Relaxed structures: SrInBi2

In SrInBi2, a fraction x of the Sr atoms was replaced by Ca. Every composition used one cell of 12 atoms with 3 of these sites, and the atoms and the lattice relaxed.

SrInBi2 (C2/m), relaxed in PBEsol (our DFT code):
{"group": "C2/m", "cell": {"a": 7.014, "b": 7.067, "c": 4.833, "beta": 90.12}, "sites": [["Bi", "4f", 0.25, 0.25, 0.5], ["In", "2b", 0, 0.5, 0], ["Sr", "2a", 0, 0, 0]]}

SrInBi2 (C2/m), relaxed in r2SCAN (our DFT code):
{"group": "C2/m", "cell": {"a": 7.139, "b": 7.189, "c": 4.878, "beta": 90.13}, "sites": [["Bi", "4f", 0.25, 0.25, 0.5], ["In", "2b", 0, 0.5, 0], ["Sr", "2a", 0, 0, 0]]}

SrInBi2 (C2/m), relaxed in HSE06 (our DFT code):
{"group": "C2/m", "cell": {"a": 7.116, "b": 7.165, "c": 4.886, "beta": 90.11}, "sites": [["Bi", "4f", 0.25, 0.25, 0.5], ["In", "2b", 0, 0.5, 0], ["Sr", "2a", 0, 0, 0]]}

SrInBi2 (C2/m), relaxed in vdW-DF-cx (SIESTA):
{"group": "C2/m", "cell": {"a": 7.103, "b": 7.145, "c": 4.876, "beta": 90.08}, "sites": [["Bi", "4f", 0.25, 0.25, 0.5], ["In", "2b", 0, 0.5, 0], ["Sr", "2a", 0, 0, 0]]}

Sr2CaIn3Bi6 (C2/m), relaxed in SOGGA11 (VASP):
{"group": "C2/m", "cell": {"a": 12.13, "b": 7.208, "c": 8.632, "beta": 92.48}, "sites": [["Bi", "4e", 0.25, 0.25, 0], ["Bi", "8j", 0.0863, 0.2458, 0.3202], ["Ca", "2a", 0, 0, 0], ["In", "2b", 0, 0.5, 0], ["In", "4i", 0.157, 0, 0.6648], ["Sr", "4i", 0.1625, 0.5, 0.6587]]}

Sr2CaIn3Bi6 (C2/m), relaxed in r2SCAN (our DFT code):
{"group": "C2/m", "cell": {"a": 12.039, "b": 7.161, "c": 8.568, "beta": 92.4}, "sites": [["Bi", "4e", 0.25, 0.25, 0], ["Bi", "8j", 0.0838, 0.2454, 0.3212], ["Ca", "2a", 0, 0, 0], ["In", "2b", 0, 0.5, 0], ["In", "4i", 0.1585, 0, 0.6669], ["Sr", "4i", 0.1648, 0.5, 0.6594]]}

Sr2CaIn3Bi6 (C2/m), relaxed in HSE06 (our DFT code):
{"group": "C2/m", "cell": {"a": 12.039, "b": 7.14, "c": 8.567, "beta": 92.17}, "sites": [["Bi", "4e", 0.25, 0.25, 0], ["Bi", "8j", 0.0849, 0.2452, 0.3213], ["Ca", "2a", 0, 0, 0], ["In", "2b", 0, 0.5, 0], ["In", "4i", 0.1589, 0, 0.6659], ["Sr", "4i", 0.1638, 0.5, 0.66]]}

Sr2CaIn3Bi6 (C2/m), relaxed in vdW-DF-cx (SIESTA):
{"group": "C2/m", "cell": {"a": 11.998, "b": 7.126, "c": 8.546, "beta": 92.1}, "sites": [["Bi", "4e", 0.25, 0.25, 0], ["Bi", "8j", 0.0822, 0.2461, 0.3264], ["Ca", "2a", 0, 0, 0], ["In", "2b", 0, 0.5, 0], ["In", "4i", 0.1644, 0, 0.6691], ["Sr", "4i", 0.1662, 0.5, 0.6621]]}

SrCa2In3Bi6 (C2/m), relaxed in r2SCAN (our DFT code):
{"group": "C2/m", "cell": {"a": 11.924, "b": 7.136, "c": 8.494, "beta": 92.64}, "sites": [["Bi", "4e", 0.25, 0.25, 0], ["Bi", "8j", 0.0842, 0.2542, 0.341], ["Ca", "4i", 0.1671, 0.5, 0.6721], ["In", "2b", 0, 0.5, 0], ["In", "4i", 0.1703, 0, 0.6644], ["Sr", "2a", 0, 0, 0]]}

SrCa2In3Bi6 (C2/m), relaxed in HSE06 (our DFT code):
{"group": "C2/m", "cell": {"a": 11.933, "b": 7.119, "c": 8.497, "beta": 92.39}, "sites": [["Bi", "4e", 0.25, 0.25, 0], ["Bi", "8j", 0.0835, 0.2544, 0.3408], ["Ca", "4i", 0.1679, 0.5, 0.6715], ["In", "2b", 0, 0.5, 0], ["In", "4i", 0.17, 0, 0.665], ["Sr", "2a", 0, 0, 0]]}

SrCa2In3Bi6 (C2/m), relaxed in vdW-DF-cx (SIESTA):
{"group": "C2/m", "cell": {"a": 11.904, "b": 7.102, "c": 8.491, "beta": 92.42}, "sites": [["Bi", "4e", 0.25, 0.25, 0], ["Bi", "8j", 0.0848, 0.2535, 0.339], ["Ca", "4i", 0.1666, 0.5, 0.6707], ["In", "2b", 0, 0.5, 0], ["In", "4i", 0.1679, 0, 0.6644], ["Sr", "2a", 0, 0, 0]]}

CaInBi2 (C2/m), relaxed in PBEsol (our DFT code):
{"group": "C2/m", "cell": {"a": 6.928, "b": 6.996, "c": 4.686, "beta": 90.3}, "sites": [["Bi", "4f", 0.25, 0.25, 0.5], ["Ca", "2a", 0, 0, 0], ["In", "2b", 0, 0.5, 0]]}

CaInBi2 (C2/m), relaxed in vdW-DF-cx (SIESTA):
{"group": "C2/m", "cell": {"a": 7.02, "b": 7.077, "c": 4.726, "beta": 90.22}, "sites": [["Bi", "4f", 0.25, 0.25, 0.5], ["Ca", "2a", 0, 0, 0], ["In", "2b", 0, 0.5, 0]]}
